Relaxed structures from a DFT study of an adlayer of NO on Si-terminated CoSi2(111)

They can include metastable forms and reference structures, such as a clean host or a free molecule. Learned potentials proposed many of the starting structures, and made any amorphous part.

A slab (Co36N11O11Si72), relaxed in rev-vdW-DF2 with the first 54 atoms held:
130
Lattice="11.3475 0 0 -5.6737 9.8272 0 0 0 27.5" pbc="T T F"
Si 0 2.184 6
Si 3.783 2.184 6
Si 7.565 2.184 6
Si -1.891 5.46 6
Si 1.891 5.46 6
Si 5.674 5.46 6
Si -3.782 8.735 6
Si 0 8.735 6
Si 3.783 8.735 6
Co 1.891 1.092 6.772
Co 5.674 1.092 6.772
Co 9.456 1.092 6.772
Co 0 4.368 6.772
Co 3.783 4.368 6.772
Co 7.565 4.368 6.772
Co -1.891 7.643 6.772
Co 1.891 7.643 6.772
Co 5.674 7.643 6.772
Si 0 0 7.544
Si 3.783 0 7.544
Si 7.565 0 7.544
Si -1.891 3.276 7.544
Si 1.891 3.276 7.544
Si 5.674 3.276 7.544
Si -3.783 6.552 7.544
Si 0 6.552 7.544
Si 3.783 6.552 7.544
Si 1.891 1.092 9.088
Si 5.674 1.092 9.088
Si 9.456 1.092 9.088
Si 0 4.368 9.088
Si 3.783 4.368 9.088
Si 7.565 4.368 9.088
Si -1.891 7.643 9.088
Si 1.891 7.643 9.088
Si 5.674 7.643 9.088
Co 0 0 9.861
Co 3.783 0 9.861
Co 7.565 0 9.861
Co -1.891 3.276 9.861
Co 1.891 3.276 9.861
Co 5.674 3.276 9.861
Co -3.783 6.552 9.861
Co 0 6.552 9.861
Co 3.783 6.552 9.861
Si 0 2.184 10.633
Si 3.783 2.184 10.633
Si 7.565 2.184 10.633
Si -1.891 5.46 10.633
Si 1.891 5.46 10.633
Si 5.674 5.46 10.633
Si -3.782 8.735 10.633
Si 0 8.735 10.633
Si 3.783 8.735 10.633
Si 5.666 3.312 12.14
Si 3.833 0.019 12.19
Si 7.577 0.035 12.183
Si 1.896 3.225 12.159
Si 9.466 3.211 12.17
Si -3.76 6.526 12.165
Si -0.024 6.569 12.158
Si 3.819 6.609 12.177
Si -5.623 9.796 12.162
Co 1.891 5.478 12.827
Co 3.812 2.237 12.922
Co -3.74 8.711 12.933
Co 7.512 2.204 12.998
Co 5.688 5.488 13.02
Co 0.07 8.742 13.045
Co 3.813 8.822 12.969
Co 0.05 2.074 13.063
Co -1.898 5.373 13.086
Si 0.057 4.304 13.503
Si -1.882 7.612 13.593
Si 7.468 4.325 13.733
Si 3.739 4.415 13.668
Si 5.703 7.702 13.737
Si 1.999 1.037 13.792
Si 5.627 1.125 13.774
Si 9.374 1.167 13.825
Si 1.969 7.646 13.766
Si 1.748 5.434 15.055
Si 3.719 2.408 15.193
Si -3.715 8.518 15.24
Si 3.908 8.965 15.239
Si 7.375 2.237 15.339
Si -0.186 2.299 15.283
Si 5.532 5.559 15.293
Si -0.212 8.855 15.268
Si -2.399 5.293 15.388
Co -0.275 4.676 15.669
Co -1.723 7.36 15.821
Co 3.531 4.55 16.009
Co 2.905 7.123 15.962
Co 2.567 0.721 16.132
Co 5.665 7.708 16.107
Co 5.41 1.27 16.204
Co 9.229 1.254 16.174
N 0.832 1.347 16.567
Co 7.423 4.303 16.816
Si -1.726 3.39 16.865
Si 5.305 3.578 16.947
N 0.56 9.486 16.875
Si 2.206 8.87 17.111
Si 7.359 6.559 17.239
Si -0.073 6.392 17.296
Si 1.875 3.746 17.372
Si -1.847 8.895 17.448
Si 5.786 9.58 17.401
O 1.143 2.258 17.643
N 0.307 4.648 17.61
N 1.61 7.18 17.551
N -2.366 7.227 17.738
N 9.873 0.456 17.783
Si 3.837 6.355 17.811
N 2.606 0.154 17.928
N 5.35 2.014 17.856
N 4.124 4.581 17.96
O -0.274 9.053 18.039
N 5.255 7.377 18.075
O -0.782 3.871 18.232
O -1.347 6.452 18.449
O 3.208 9.399 18.359
N 7.575 4.03 18.459
O -4.282 9.528 18.523
O 3.034 3.84 18.637
O 6.405 6.695 18.649
O 2.395 6.582 18.678
O 5.579 1.72 19.011
O 7.686 4.042 19.612

A slab (Co36N11O11Si72), relaxed in rev-vdW-DF2 with the first 54 atoms held:
130
Lattice="11.3475 0 0 -5.6737 9.8272 0 0 0 27.5" pbc="T T F"
Si 0 2.184 6
Si 3.783 2.184 6
Si 7.565 2.184 6
Si -1.891 5.46 6
Si 1.891 5.46 6
Si 5.674 5.46 6
Si -3.782 8.735 6
Si 0 8.735 6
Si 3.783 8.735 6
Co 1.891 1.092 6.772
Co 5.674 1.092 6.772
Co 9.456 1.092 6.772
Co 0 4.368 6.772
Co 3.783 4.368 6.772
Co 7.565 4.368 6.772
Co -1.891 7.643 6.772
Co 1.891 7.643 6.772
Co 5.674 7.643 6.772
Si 0 0 7.544
Si 3.783 0 7.544
Si 7.565 0 7.544
Si -1.891 3.276 7.544
Si 1.891 3.276 7.544
Si 5.674 3.276 7.544
Si -3.783 6.552 7.544
Si 0 6.552 7.544
Si 3.783 6.552 7.544
Si 1.891 1.092 9.088
Si 5.674 1.092 9.088
Si 9.456 1.092 9.088
Si 0 4.368 9.088
Si 3.783 4.368 9.088
Si 7.565 4.368 9.088
Si -1.891 7.643 9.088
Si 1.891 7.643 9.088
Si 5.674 7.643 9.088
Co 0 0 9.861
Co 3.783 0 9.861
Co 7.565 0 9.861
Co -1.891 3.276 9.861
Co 1.891 3.276 9.861
Co 5.674 3.276 9.861
Co -3.783 6.552 9.861
Co 0 6.552 9.861
Co 3.783 6.552 9.861
Si 0 2.184 10.633
Si 3.783 2.184 10.633
Si 7.565 2.184 10.633
Si -1.891 5.46 10.633
Si 1.891 5.46 10.633
Si 5.674 5.46 10.633
Si -3.782 8.735 10.633
Si 0 8.735 10.633
Si 3.783 8.735 10.633
Si 5.654 3.301 12.137
Si 3.853 0.021 12.176
Si 7.599 0.043 12.182
Si 1.884 3.202 12.153
Si 9.44 3.251 12.193
Si -3.753 6.504 12.175
Si -0.025 6.536 12.168
Si 3.805 6.616 12.171
Si -5.603 9.808 12.157
Co 1.883 5.454 12.828
Co 3.804 2.213 12.911
Co -3.71 8.704 12.927
Co 7.499 2.207 13.009
Co 5.666 5.492 13.018
Co 0.11 8.718 13.008
Co 3.84 8.846 12.971
Co 0.019 2.087 13.077
Co -1.903 5.393 13.356
Si 0.076 4.301 13.535
Si -1.846 7.658 13.545
Si 3.717 4.37 13.643
Si 7.444 4.317 13.702
Si 5.724 7.723 13.714
Si 1.985 1.03 13.788
Si 5.625 1.093 13.766
Si 2.008 7.621 13.774
Si 9.344 1.17 13.86
Si 1.752 5.381 15.069
Si 3.715 2.361 15.182
Si 5.25 5.677 15.205
Si -3.687 8.458 15.237
Si -0.187 8.744 15.223
Si 3.928 8.926 15.245
Si -0.205 2.244 15.32
Si 7.336 2.21 15.385
Si -2.507 5.076 15.562
Co -0.293 4.619 15.698
Co -1.694 7.152 15.724
Co 3.539 4.469 16.028
Co 2.974 7.041 15.97
Co 2.565 0.673 16.121
Co 5.344 1.129 16.141
Co 5.705 7.656 16.111
Co 9.207 1.195 16.204
N 0.83 1.274 16.577
N 0.559 9.379 16.831
Si -1.65 3.297 17.006
Si 5.354 3.59 16.994
Co 7.541 4.056 17.128
Si 2.225 8.818 17.097
Si -0.04 6.33 17.294
Si 7.342 6.378 17.266
Si -1.862 8.802 17.314
Si 1.909 3.671 17.389
Si 5.786 9.501 17.429
N 1.64 7.126 17.546
N 0.354 4.59 17.626
N -2.365 7.125 17.633
O 1.17 2.186 17.654
N 9.882 0.395 17.809
N 5.267 1.928 17.769
N 2.625 0.061 17.9
Si 3.855 6.335 17.858
N 4.124 4.554 17.986
O -0.295 8.908 17.959
N 5.281 7.361 18.1
O -0.684 3.821 18.328
O -1.346 6.41 18.411
O 3.197 9.337 18.371
O -4.248 9.446 18.512
O 3.044 3.806 18.671
O 2.405 6.562 18.704
O 6.413 6.637 18.675
N 7.614 3.835 18.773
O 5.436 1.62 18.931
O 7.754 3.859 19.92

A slab (Co36N11O11Si72), relaxed in rev-vdW-DF2 with the first 54 atoms held:
130
Lattice="11.3475 0 0 -5.6737 9.8272 0 0 0 27.5" pbc="T T F"
Si 0 2.184 6
Si 3.783 2.184 6
Si 7.565 2.184 6
Si -1.891 5.46 6
Si 1.891 5.46 6
Si 5.674 5.46 6
Si -3.782 8.735 6
Si 0 8.735 6
Si 3.783 8.735 6
Co 1.891 1.092 6.772
Co 5.674 1.092 6.772
Co 9.456 1.092 6.772
Co 0 4.368 6.772
Co 3.783 4.368 6.772
Co 7.565 4.368 6.772
Co -1.891 7.643 6.772
Co 1.891 7.643 6.772
Co 5.674 7.643 6.772
Si 0 0 7.544
Si 3.783 0 7.544
Si 7.565 0 7.544
Si -1.891 3.276 7.544
Si 1.891 3.276 7.544
Si 5.674 3.276 7.544
Si -3.783 6.552 7.544
Si 0 6.552 7.544
Si 3.783 6.552 7.544
Si 1.891 1.092 9.088
Si 5.674 1.092 9.088
Si 9.456 1.092 9.088
Si 0 4.368 9.088
Si 3.783 4.368 9.088
Si 7.565 4.368 9.088
Si -1.891 7.643 9.088
Si 1.891 7.643 9.088
Si 5.674 7.643 9.088
Co 0 0 9.861
Co 3.783 0 9.861
Co 7.565 0 9.861
Co -1.891 3.276 9.861
Co 1.891 3.276 9.861
Co 5.674 3.276 9.861
Co -3.783 6.552 9.861
Co 0 6.552 9.861
Co 3.783 6.552 9.861
Si 0 2.184 10.633
Si 3.783 2.184 10.633
Si 7.565 2.184 10.633
Si -1.891 5.46 10.633
Si 1.891 5.46 10.633
Si 5.674 5.46 10.633
Si -3.782 8.735 10.633
Si 0 8.735 10.633
Si 3.783 8.735 10.633
Si 5.666 3.312 12.141
Si 3.832 0.019 12.19
Si 7.577 0.034 12.183
Si 1.895 3.225 12.16
Si 9.466 3.21 12.17
Si -3.761 6.526 12.165
Si -0.023 6.569 12.158
Si 3.819 6.609 12.177
Si -5.624 9.796 12.162
Co 1.891 5.478 12.827
Co 3.812 2.237 12.922
Co -3.741 8.711 12.933
Co 7.513 2.204 12.998
Co 5.688 5.487 13.02
Co 0.07 8.742 13.045
Co 3.813 8.822 12.969
Co 0.05 2.074 13.064
Co -1.899 5.374 13.082
Si 0.056 4.304 13.503
Si -1.883 7.612 13.593
Si 7.468 4.325 13.734
Si 3.739 4.415 13.668
Si 5.703 7.701 13.737
Si 1.999 1.037 13.793
Si 5.627 1.125 13.774
Si 9.374 1.166 13.825
Si 1.968 7.646 13.766
Si 1.748 5.433 15.055
Si 3.719 2.408 15.194
Si -3.716 8.519 15.24
Si 3.908 8.965 15.24
Si 7.376 2.236 15.338
Si -0.185 2.298 15.284
Si 5.533 5.558 15.294
Si -0.213 8.855 15.268
Si -2.396 5.293 15.385
Co -0.273 4.675 15.671
Co -1.724 7.36 15.821
Co 3.531 4.55 16.01
Co 2.905 7.123 15.963
Co 2.566 0.721 16.133
Co 5.665 7.708 16.107
Co 5.412 1.271 16.204
Co 9.229 1.254 16.174
N 0.831 1.346 16.569
Co 7.423 4.304 16.811
Si -1.726 3.389 16.865
Si 5.305 3.578 16.945
N 0.56 9.485 16.874
Si 2.206 8.869 17.112
Si 7.357 6.559 17.239
Si -0.074 6.391 17.296
Si 1.875 3.745 17.373
Si -1.848 8.894 17.448
Si 5.785 9.578 17.403
O 1.144 2.258 17.645
N 0.307 4.647 17.612
N 1.609 7.178 17.552
N -2.367 7.226 17.738
N 9.873 0.455 17.784
Si 3.837 6.355 17.811
N 2.606 0.153 17.929
N 5.355 2.015 17.857
N 4.126 4.581 17.96
O -0.274 9.054 18.039
N 5.254 7.378 18.076
O -0.783 3.869 18.233
O -1.349 6.45 18.448
O 3.206 9.399 18.36
N 7.571 4.027 18.454
O -4.281 9.526 18.523
O 3.036 3.839 18.637
O 6.405 6.694 18.649
O 2.394 6.581 18.678
O 5.59 1.721 19.01
O 7.677 4.032 19.607

A slab (Co36N11O11Si72), relaxed in rev-vdW-DF2 with the first 54 atoms held:
130
Lattice="11.3475 0 0 -5.6737 9.8272 0 0 0 27.5" pbc="T T F"
Si 0 2.184 6
Si 3.783 2.184 6
Si 7.565 2.184 6
Si -1.891 5.46 6
Si 1.891 5.46 6
Si 5.674 5.46 6
Si -3.782 8.735 6
Si 0 8.735 6
Si 3.783 8.735 6
Co 1.891 1.092 6.772
Co 5.674 1.092 6.772
Co 9.456 1.092 6.772
Co 0 4.368 6.772
Co 3.783 4.368 6.772
Co 7.565 4.368 6.772
Co -1.891 7.643 6.772
Co 1.891 7.643 6.772
Co 5.674 7.643 6.772
Si 0 0 7.544
Si 3.783 0 7.544
Si 7.565 0 7.544
Si -1.891 3.276 7.544
Si 1.891 3.276 7.544
Si 5.674 3.276 7.544
Si -3.783 6.552 7.544
Si 0 6.552 7.544
Si 3.783 6.552 7.544
Si 1.891 1.092 9.088
Si 5.674 1.092 9.088
Si 9.456 1.092 9.088
Si 0 4.368 9.088
Si 3.783 4.368 9.088
Si 7.565 4.368 9.088
Si -1.891 7.643 9.088
Si 1.891 7.643 9.088
Si 5.674 7.643 9.088
Co 0 0 9.861
Co 3.783 0 9.861
Co 7.565 0 9.861
Co -1.891 3.276 9.861
Co 1.891 3.276 9.861
Co 5.674 3.276 9.861
Co -3.783 6.552 9.861
Co 0 6.552 9.861
Co 3.783 6.552 9.861
Si 0 2.184 10.633
Si 3.783 2.184 10.633
Si 7.565 2.184 10.633
Si -1.891 5.46 10.633
Si 1.891 5.46 10.633
Si 5.674 5.46 10.633
Si -3.782 8.735 10.633
Si 0 8.735 10.633
Si 3.783 8.735 10.633
Si 5.704 3.304 12.143
Si -3.775 6.536 12.148
Si 7.535 0.024 12.189
Si 1.903 3.213 12.165
Si 9.505 3.187 12.188
Si -0.03 6.572 12.173
Si 3.837 6.58 12.164
Si -1.851 9.809 12.196
Si 5.67 9.801 12.171
Co 1.916 5.452 12.814
Co 3.835 2.198 12.908
Co -1.923 5.383 12.939
Co -3.786 8.702 12.921
Co 7.551 2.206 13.009
Co 5.73 5.463 13.005
Co 3.763 8.787 13.012
Co 0.091 2.079 13.095
Co 0.002 8.729 13.206
Si 0.029 4.352 13.573
Si 3.782 4.385 13.613
Si 1.939 7.625 13.616
Si -1.936 7.569 13.661
Si 5.659 7.68 13.709
Si 2.024 1.014 13.79
Si 9.432 1.142 13.831
Si 5.673 1.182 13.79
Si 7.562 4.361 13.819
Si 1.936 5.482 15.035
Si 3.742 2.318 15.163
Si -3.828 8.585 15.213
Si -0.053 2.248 15.32
Si 7.468 2.305 15.332
Si -2.002 5.441 15.253
Si 5.697 5.556 15.253
Si 3.725 8.837 15.275
Si -0.512 9.225 15.42
Co 0.815 7.325 15.577
Co 0.017 4.581 15.79
Co 3.649 4.476 15.905
Co -1.889 7.6 15.926
Co 5.594 7.713 16.048
Co 2.659 0.608 16.2
Co 9.28 1.278 16.169
Co 5.503 1.505 16.363
N 0.934 1.313 16.627
Co 7.597 4.444 16.613
Si -1.591 3.395 16.844
Si 5.526 3.697 16.944
Si 2.047 8.931 17.026
N 0.437 9.684 17.036
Si 7.415 6.655 17.125
Si 4.04 6.442 17.303
Si 1.936 3.767 17.358
Si -0.081 6.332 17.403
Si 5.755 9.499 17.484
N 1.443 7.337 17.601
N 9.85 0.437 17.748
O 1.234 2.269 17.672
N 0.399 4.646 17.794
N 4.244 4.686 17.771
Si -1.889 8.928 17.761
N -2.384 7.259 17.885
N 5.574 2.232 18.008
N 5.235 7.588 18.028
N 2.58 0.214 18.122
O 2.541 6.552 18.064
O -0.325 9.259 18.242
O 3.133 9.41 18.246
O -0.735 3.835 18.288
N 7.784 4.243 18.271
O 3.186 4.003 18.535
O -1.367 6.41 18.489
O 6.383 6.805 18.493
O -4.337 9.521 18.612
O 5.747 1.936 19.166
O 7.81 4.244 19.434

A slab (Co36N12O12Si72), relaxed in rev-vdW-DF2 with the first 54 atoms held:
132
Lattice="11.3475 0 0 -5.6737 9.8272 0 0 0 27.5" pbc="T T F"
Si 0 2.184 6
Si 3.783 2.184 6
Si 7.565 2.184 6
Si -1.891 5.46 6
Si 1.891 5.46 6
Si 5.674 5.46 6
Si -3.782 8.735 6
Si 0 8.735 6
Si 3.783 8.735 6
Co 1.891 1.092 6.772
Co 5.674 1.092 6.772
Co 9.456 1.092 6.772
Co 0 4.368 6.772
Co 3.783 4.368 6.772
Co 7.565 4.368 6.772
Co -1.891 7.643 6.772
Co 1.891 7.643 6.772
Co 5.674 7.643 6.772
Si 0 0 7.544
Si 3.783 0 7.544
Si 7.565 0 7.544
Si -1.891 3.276 7.544
Si 1.891 3.276 7.544
Si 5.674 3.276 7.544
Si -3.783 6.552 7.544
Si 0 6.552 7.544
Si 3.783 6.552 7.544
Si 1.891 1.092 9.088
Si 5.674 1.092 9.088
Si 9.456 1.092 9.088
Si 0 4.368 9.088
Si 3.783 4.368 9.088
Si 7.565 4.368 9.088
Si -1.891 7.643 9.088
Si 1.891 7.643 9.088
Si 5.674 7.643 9.088
Co 0 0 9.861
Co 3.783 0 9.861
Co 7.565 0 9.861
Co -1.891 3.276 9.861
Co 1.891 3.276 9.861
Co 5.674 3.276 9.861
Co -3.783 6.552 9.861
Co 0 6.552 9.861
Co 3.783 6.552 9.861
Si 0 2.184 10.633
Si 3.783 2.184 10.633
Si 7.565 2.184 10.633
Si -1.891 5.46 10.633
Si 1.891 5.46 10.633
Si 5.674 5.46 10.633
Si -3.782 8.735 10.633
Si 0 8.735 10.633
Si 3.783 8.735 10.633
Si 5.696 3.319 12.148
Si 3.835 0.006 12.19
Si 9.492 3.176 12.179
Si 1.877 3.265 12.179
Si 7.551 6.542 12.164
Si -0.07 6.553 12.175
Si 3.778 6.624 12.177
Si -5.588 9.807 12.192
Si 1.866 9.812 12.187
Co 7.54 2.162 12.947
Co 3.82 2.251 12.871
Co -1.989 5.348 12.925
Co 1.841 5.503 12.862
Co 5.653 5.51 12.96
Co -3.683 8.69 12.991
Co 3.803 8.834 12.97
Co 0.074 2.117 13.105
Co 0.021 8.697 13.112
Si -0.031 4.375 13.639
Si 3.741 4.433 13.639
Si 5.635 1.108 13.723
Si 5.716 7.71 13.733
Si 2.013 1.041 13.775
Si 7.441 4.304 13.787
Si -1.875 7.491 13.753
Si 1.976 7.664 13.82
Si 9.421 1.2 13.851
Si 3.768 2.385 15.104
Si 1.812 5.439 15.091
Si -2.139 5.185 15.214
Si 5.68 5.545 15.247
Si 3.969 9.004 15.236
Si 7.45 2.098 15.262
Si -0.112 2.38 15.348
Si -3.629 8.412 15.326
Si -0.173 8.725 15.346
Co -0.127 4.651 15.91
Co 3.645 4.537 15.961
Co 3.008 7.121 15.965
Co 5.651 7.782 16.049
Co 2.67 0.676 16.054
Co 5.427 1.12 16.085
Co -1.619 7.174 16.086
Co 9.365 1.309 16.225
Co 7.348 4.226 16.248
N 0.99 1.39 16.535
Si 5.271 3.408 16.919
N 0.715 9.481 16.891
Si 2.378 8.899 17.14
Si -1.453 3.462 17.317
Si -5.407 9.665 17.289
Si 2.153 3.704 17.396
Si -3.213 6.113 17.491
Si 0.279 6.347 17.483
O 1.483 2.186 17.623
N 1.888 7.211 17.641
Si -1.626 8.792 17.601
N 4.895 1.837 17.733
N 6.934 3.239 17.714
Si 4.102 6.285 17.73
N 10.047 0.507 17.801
N 0.679 4.605 17.758
N 5.645 7.077 17.794
N -2.962 9.809 17.779
N 4.325 4.534 17.977
O -0.042 9.081 18.098
N -1.934 7.183 18.215
N -2.505 4.64 18.347
O 6.795 6.587 18.414
O 3.403 9.44 18.372
O -4.165 9.472 18.443
O -0.223 3.773 18.537
O 7.251 2.646 18.717
O 3.231 3.852 18.698
O 2.767 6.652 18.712
O -0.759 6.555 18.799
O 5.003 1.542 18.901
O 8.556 4.426 19.525

A slab (Co36N12O12Si72), relaxed in rev-vdW-DF2 with the first 54 atoms held:
132
Lattice="11.3475 0 0 -5.6737 9.8272 0 0 0 27.5" pbc="T T F"
Si 0 2.184 6
Si 3.783 2.184 6
Si 7.565 2.184 6
Si -1.891 5.46 6
Si 1.891 5.46 6
Si 5.674 5.46 6
Si -3.782 8.735 6
Si 0 8.735 6
Si 3.783 8.735 6
Co 1.891 1.092 6.772
Co 5.674 1.092 6.772
Co 9.456 1.092 6.772
Co 0 4.368 6.772
Co 3.783 4.368 6.772
Co 7.565 4.368 6.772
Co -1.891 7.643 6.772
Co 1.891 7.643 6.772
Co 5.674 7.643 6.772
Si 0 0 7.544
Si 3.783 0 7.544
Si 7.565 0 7.544
Si -1.891 3.276 7.544
Si 1.891 3.276 7.544
Si 5.674 3.276 7.544
Si -3.783 6.552 7.544
Si 0 6.552 7.544
Si 3.783 6.552 7.544
Si 1.891 1.092 9.088
Si 5.674 1.092 9.088
Si 9.456 1.092 9.088
Si 0 4.368 9.088
Si 3.783 4.368 9.088
Si 7.565 4.368 9.088
Si -1.891 7.643 9.088
Si 1.891 7.643 9.088
Si 5.674 7.643 9.088
Co 0 0 9.861
Co 3.783 0 9.861
Co 7.565 0 9.861
Co -1.891 3.276 9.861
Co 1.891 3.276 9.861
Co 5.674 3.276 9.861
Co -3.783 6.552 9.861
Co 0 6.552 9.861
Co 3.783 6.552 9.861
Si 0 2.184 10.633
Si 3.783 2.184 10.633
Si 7.565 2.184 10.633
Si -1.891 5.46 10.633
Si 1.891 5.46 10.633
Si 5.674 5.46 10.633
Si -3.782 8.735 10.633
Si 0 8.735 10.633
Si 3.783 8.735 10.633
Si 7.627 0.029 12.204
Si 5.705 3.217 12.187
Si 1.902 3.281 12.159
Si 9.443 3.263 12.168
Si 7.511 6.518 12.164
Si -0.022 6.596 12.177
Si 3.753 6.602 12.197
Si -5.635 9.773 12.197
Si -1.883 9.769 12.193
Co 0.013 2.18 12.846
Co 3.787 2.136 12.889
Co 5.596 5.409 12.898
Co -1.941 5.474 12.875
Co 1.847 5.478 12.933
Co 0.047 8.788 12.984
Co 7.622 2.198 13.097
Co -3.738 8.618 13.077
Co 3.835 8.8 13.167
Si 1.893 1.049 13.627
Si 3.695 4.31 13.68
Si -0.044 4.386 13.652
Si 7.522 4.394 13.737
Si 1.909 7.638 13.744
Si 5.681 1.167 13.806
Si 5.654 7.526 13.794
Si -1.772 7.625 13.847
Si 9.522 1.178 13.871
Si 0.161 2.333 15.05
Si 5.508 5.263 15.145
Si -1.949 5.429 15.108
Si 3.7 2.138 15.204
Si 1.795 5.426 15.276
Si -3.939 8.645 15.296
Si 0.248 8.966 15.261
Si 3.797 8.468 15.409
Si 7.648 2.355 15.456
Co 1.78 1.103 15.895
Co 3.63 4.298 15.925
Co -0.178 4.362 15.985
Co -0.678 7.042 16.041
Co 5.636 1.208 16.112
Co 7.432 4.7 16.071
Co 1.842 7.55 16.067
Co 5.846 7.247 16.185
Co 9.916 1.82 16.555
N -2.958 9.403 16.718
N 4.196 9.774 16.72
N 4.628 2.786 17.025
N 1.583 4.212 16.986
N 4.332 5.683 17.061
Si -1.942 4.037 17.248
Si -1.365 8.821 17.177
Si -5.374 9.377 17.349
N 0.39 1.31 17.43
Si 2.168 2.598 17.45
Si 5.945 3.868 17.512
Si 1.727 9.173 17.561
Si -3.719 6.61 17.675
N -1.922 7.152 17.701
Si 3.778 7.226 17.673
Si 0.432 6.343 17.842
N 6.219 0.57 17.876
O -3.74 9.093 17.919
O 3.381 9.446 17.938
N 8.002 4.836 18.018
N 5.475 7.82 18.08
N 9.429 2.444 18.198
O 3.696 2.511 18.154
O 1.415 5.015 18.21
O 4.971 5.083 18.189
N 1.566 7.613 18.428
O -0.607 9.576 18.446
O 1.04 2.01 18.551
O 7.127 3.857 18.749
O -1.049 6.489 18.723
O 6.475 7.066 18.868
O 2.817 7.151 19.046
O 9.621 2.093 19.329

A slab (Co36N12O12Si72), relaxed in rev-vdW-DF2 with the first 54 atoms held:
132
Lattice="11.3475 0 0 -5.6737 9.8272 0 0 0 27.5" pbc="T T F"
Si 0 2.184 6
Si 3.783 2.184 6
Si 7.565 2.184 6
Si -1.891 5.46 6
Si 1.891 5.46 6
Si 5.674 5.46 6
Si -3.782 8.735 6
Si 0 8.735 6
Si 3.783 8.735 6
Co 1.891 1.092 6.772
Co 5.674 1.092 6.772
Co 9.456 1.092 6.772
Co 0 4.368 6.772
Co 3.783 4.368 6.772
Co 7.565 4.368 6.772
Co -1.891 7.643 6.772
Co 1.891 7.643 6.772
Co 5.674 7.643 6.772
Si 0 0 7.544
Si 3.783 0 7.544
Si 7.565 0 7.544
Si -1.891 3.276 7.544
Si 1.891 3.276 7.544
Si 5.674 3.276 7.544
Si -3.783 6.552 7.544
Si 0 6.552 7.544
Si 3.783 6.552 7.544
Si 1.891 1.092 9.088
Si 5.674 1.092 9.088
Si 9.456 1.092 9.088
Si 0 4.368 9.088
Si 3.783 4.368 9.088
Si 7.565 4.368 9.088
Si -1.891 7.643 9.088
Si 1.891 7.643 9.088
Si 5.674 7.643 9.088
Co 0 0 9.861
Co 3.783 0 9.861
Co 7.565 0 9.861
Co -1.891 3.276 9.861
Co 1.891 3.276 9.861
Co 5.674 3.276 9.861
Co -3.783 6.552 9.861
Co 0 6.552 9.861
Co 3.783 6.552 9.861
Si 0 2.184 10.633
Si 3.783 2.184 10.633
Si 7.565 2.184 10.633
Si -1.891 5.46 10.633
Si 1.891 5.46 10.633
Si 5.674 5.46 10.633
Si -3.782 8.735 10.633
Si 0 8.735 10.633
Si 3.783 8.735 10.633
Si 9.48 3.185 12.168
Si 1.887 3.279 12.173
Si 5.734 3.34 12.159
Si -0.069 6.531 12.169
Si -3.784 6.59 12.193
Si 3.804 6.602 12.177
Si -5.583 9.819 12.205
Si -1.844 9.823 12.183
Si 1.844 9.769 12.172
Co 3.853 2.261 12.817
Co 7.562 2.112 12.89
Co -1.993 5.353 12.909
Co 1.856 5.502 12.882
Co 3.777 8.821 12.96
Co 0.072 2.143 13.086
Co 5.701 5.519 13.058
Co -0.002 8.65 13.093
Co -3.651 8.742 13.134
Si 3.766 4.425 13.643
Si 2.023 1.13 13.74
Si 5.628 1.057 13.671
Si -0.045 4.384 13.655
Si 5.706 7.722 13.668
Si 9.451 1.186 13.812
Si 7.471 4.248 13.794
Si -1.879 7.448 13.806
Si 1.955 7.649 13.816
Si 3.861 2.398 15.037
Si 7.388 1.957 15.13
Si 1.789 5.376 15.098
Si -2.12 5.143 15.201
Si 3.893 9.004 15.217
Si -0.112 2.376 15.334
Si -0.202 8.663 15.336
Si 5.653 5.272 15.552
Si -3.631 8.22 15.594
Co 2.749 0.708 15.926
Co -0.119 4.605 15.942
Co 3.036 7.021 15.898
Co 5.53 7.689 15.894
Co 5.424 1.04 16.006
Co 3.575 4.385 15.985
Co -1.593 7.076 16.143
Co 9.294 1.395 16.242
Co 7.471 3.904 16.153
N 1.01 1.345 16.428
N 0.737 9.379 16.831
Si 2.399 8.814 17.106
Si -5.557 9.632 17.086
N -3.233 9.058 17.19
Si -1.482 3.409 17.307
N 5.631 6.363 17.284
N 4.07 1.364 17.419
N 6.45 2.928 17.403
Si 4.65 3.074 17.473
Si 2.054 3.61 17.541
Si -3.092 6.1 17.531
O 1.306 2.085 17.632
Si 0.276 6.337 17.559
N 1.976 7.099 17.587
N 10.018 0.553 17.783
N 0.592 4.567 17.813
Si 4.071 5.636 17.802
O 0.074 8.848 18.017
Si -1.638 8.927 17.967
N 8.564 4.434 18.077
O 6.763 6.463 18.179
O -4.299 9.296 18.166
O 7.005 2.291 18.33
O 3.365 9.454 18.316
N -1.891 7.221 18.352
O -0.372 3.777 18.59
O 2.877 6.544 18.61
O 3.983 0.642 18.685
N 4.301 4.16 18.864
O -0.74 6.533 18.906
O 2.898 3.663 19.032
O 8.137 4.029 19.22
